Relaxed structures: ZnO/Mg0.375Cd0.25Zn0.375O on ZnO(0001)

Each layer is strained to the substrate's lattice, and an alloy is one quasirandom cell.

Bulk Mg0.375Cd0.25Zn0.375O, strained in its (0001) plane (4 Cd, 6 Mg, 16 O and 6 Zn atoms), relaxed in r2SCAN+rVV10:
32
Lattice="6.456 0 0 -3.228 5.5911 0 0 0 10.9774" pbc="T T T"
O 3.195 3.843 0.544
O 4.926 0.879 0.572
O 1.504 0.893 0.656
O -0.029 3.702 0.751
Mg -1.657 4.664 1.294
Zn 1.603 4.667 1.318
Mg -0.027 1.831 1.352
Cd 3.234 1.889 1.451
O -1.551 4.726 3.263
O 1.531 4.743 3.268
O 0.001 1.853 3.351
O 3.234 1.789 3.583
Mg -0.005 3.743 3.93
Mg 1.59 0.914 4.071
Zn 4.88 0.922 4.124
Cd 3.215 3.827 4.282
O 0.171 3.784 5.877
O 1.728 0.948 6.008
O 4.772 0.865 6.111
O 3.169 3.654 6.439
Mg 3.233 1.784 6.885
Cd 0.039 1.888 6.93
Zn 1.587 4.669 6.91
Cd -1.459 4.643 7.014
O 3.203 1.842 8.887
O 1.556 4.648 8.896
O -0.008 1.883 9.091
O -1.611 4.648 9.16
Zn 4.799 0.912 9.608
Mg 3.174 3.717 9.568
Zn 1.63 0.95 9.7
Zn 0.022 3.738 9.769

A superlattice of the two layers (6 Cd, 10 Mg, 48 O and 32 Zn atoms), relaxed in r2SCAN:
96
Lattice="6.456 0 0 -3.228 5.5911 0 0 0 32.1051" pbc="T T T"
O -0.033 3.702 0.494
O 1.563 0.877 0.555
O 4.83 0.884 0.586
O 3.197 3.692 0.844
Zn -0.022 1.851 1.232
Zn 3.189 1.774 1.258
Zn -1.595 4.636 1.298
Zn 1.532 4.63 1.295
O -0.02 1.842 3.203
O 3.206 1.812 3.232
O -1.613 4.637 3.256
O 1.575 4.636 3.255
Zn 3.209 3.691 3.842
Zn 1.585 0.912 3.893
Zn 4.829 0.91 3.889
Zn -0.019 3.687 3.912
O 3.215 3.706 5.823
O 1.597 0.916 5.857
O 4.833 0.915 5.854
O -0.013 3.702 5.872
Zn -0.013 1.84 6.522
Zn 3.216 1.85 6.493
Zn -1.636 4.639 6.493
Zn 1.61 4.638 6.493
O -0.003 1.86 8.483
O 3.225 1.864 8.463
O -1.621 4.659 8.463
O 1.615 4.659 8.464
Zn 1.617 0.929 9.121
Zn 4.834 0.93 9.12
Zn -0.004 3.732 9.108
Zn 3.226 3.726 9.122
O 1.626 0.948 11.089
O 4.845 0.95 11.089
O 0.006 3.748 11.071
O 3.238 3.744 11.091
Zn 0.009 1.888 11.718
Zn 3.235 1.883 11.749
Zn -1.599 4.676 11.74
Zn 1.616 4.675 11.726
O 0.016 1.904 13.681
O 3.24 1.892 13.721
O -1.587 4.68 13.704
O 1.609 4.675 13.691
Zn 1.614 0.957 14.345
Zn 4.87 0.951 14.322
Zn 3.236 3.769 14.334
Zn 0.015 3.746 14.388
O 1.526 0.914 16.296
O 4.989 0.921 16.267
O 3.263 3.897 16.286
O 0.002 3.734 16.377
Mg 0.025 1.88 17.019
Mg -1.586 4.71 16.979
Zn 1.623 4.7 16.964
Cd 3.261 1.903 17.077
O -1.495 4.766 18.94
O 1.557 4.769 18.931
O 0.047 1.893 19.021
O 3.273 1.818 19.228
Mg 0.035 3.776 19.605
Mg 1.636 0.953 19.723
Zn 4.917 0.953 19.765
Cd 3.255 3.855 19.908
O 0.181 3.798 21.549
O 1.752 0.97 21.662
O 4.782 0.881 21.766
O 3.185 3.67 22.081
Mg 3.25 1.809 22.526
Zn 1.607 4.684 22.55
Cd 0.052 1.895 22.571
Cd -1.454 4.665 22.661
O 3.196 1.835 24.537
O 1.559 4.635 24.55
O -0.019 1.868 24.74
O -1.625 4.635 24.816
Mg 3.167 3.701 25.219
Zn 1.617 0.939 25.338
Zn 4.791 0.898 25.253
Zn 0.015 3.725 25.394
O 4.921 0.868 27.206
O 3.186 3.831 27.182
O 1.482 0.881 27.279
O -0.043 3.692 27.36
Mg -1.658 4.656 27.902
Zn 1.579 4.651 27.934
Mg -0.037 1.835 27.967
Cd 3.217 1.866 28.059
O -1.554 4.721 29.868
O 1.462 4.719 29.901
O -0.017 1.857 29.968
O 3.19 1.741 30.205
Mg -0.054 3.725 30.602
Mg 1.546 0.891 30.687
Zn 4.864 0.913 30.71
Cd 3.195 3.802 30.794

A superlattice of the two layers (7 Cd, 9 Mg, 48 O and 32 Zn atoms), relaxed in r2SCAN:
96
Lattice="6.456 0 0 -3.228 5.5911 0 0 0 32.1051" pbc="T T T"
O 3.187 1.774 0.548
O 1.551 4.613 0.588
O -0.03 1.821 0.791
O -1.647 4.607 0.85
Zn 4.78 0.871 1.312
Zn 3.15 3.634 1.259
Zn 1.611 0.906 1.378
Zn -0.001 3.69 1.396
O 3.176 3.674 3.243
O 1.589 0.906 3.331
O 4.801 0.89 3.276
O -0.019 3.695 3.344
Zn -0.045 1.822 3.943
Zn -1.67 4.613 3.906
Zn 3.206 1.835 3.955
Zn 1.602 4.626 3.953
O -0.028 1.84 5.905
O 3.209 1.845 5.91
O -1.646 4.635 5.878
O 1.597 4.639 5.909
Zn 1.589 0.905 6.533
Zn -0.031 3.711 6.53
Zn 4.819 0.909 6.554
Zn 3.209 3.708 6.554
O 1.603 0.922 8.496
O 4.828 0.924 8.513
O -0.015 3.725 8.494
O 3.218 3.723 8.512
Zn -0.008 1.861 9.132
Zn 3.211 1.857 9.146
Zn 1.598 4.649 9.148
Zn -1.623 4.655 9.155
O 0.012 1.878 11.092
O 3.231 1.877 11.107
O -1.602 4.673 11.116
O 1.618 4.666 11.11
Zn 4.856 0.948 11.726
Zn 3.237 3.74 11.749
Zn 1.617 0.949 11.755
Zn 0.008 3.731 11.759
O 1.623 0.957 13.715
O 4.874 0.96 13.682
O 0.019 3.73 13.722
O 3.249 3.748 13.712
Zn 3.261 1.877 14.335
Zn -1.595 4.679 14.348
Zn 1.636 4.693 14.325
Zn 0.009 1.87 14.389
O 3.263 1.79 16.276
O -1.501 4.735 16.297
O 1.557 4.751 16.265
O 0.031 1.883 16.37
Mg 1.658 0.956 16.942
Mg 0.039 3.762 16.912
Zn 4.864 0.956 17.014
Cd 3.244 3.758 17.157
O 0.196 3.818 18.839
O 1.809 1.035 18.875
O 4.779 0.922 19.008
O 3.205 3.703 19.332
Cd 0.078 1.896 19.795
Mg 3.275 1.852 19.804
Zn 1.626 4.722 19.788
Cd -1.445 4.73 19.879
O 3.219 1.865 21.79
O 1.583 4.668 21.781
O 0.011 1.894 21.964
O -1.598 4.667 22.034
Mg 3.194 3.737 22.437
Zn 4.822 0.929 22.479
Zn 1.64 0.962 22.575
Zn 0.037 3.752 22.612
O 4.948 0.899 24.422
O 3.216 3.866 24.387
O 1.511 0.908 24.512
O -0.017 3.718 24.58
Mg -1.635 4.68 25.122
Zn 1.613 4.682 25.135
Mg -0.013 1.858 25.186
Cd 3.249 1.907 25.266
O -1.54 4.734 27.085
O 1.52 4.749 27.09
O 0.005 1.869 27.18
O 3.235 1.789 27.403
Mg -0.005 3.753 27.755
Mg 1.593 0.921 27.868
Zn 4.883 0.927 27.927
Cd 3.216 3.833 28.06
O 0.143 3.768 29.701
O 1.711 0.935 29.805
O 4.756 0.844 29.918
O 3.145 3.63 30.216
Mg 3.217 1.772 30.656
Cd 0.02 1.865 30.724
Zn 1.578 4.647 30.698
Cd -1.505 4.63 30.8
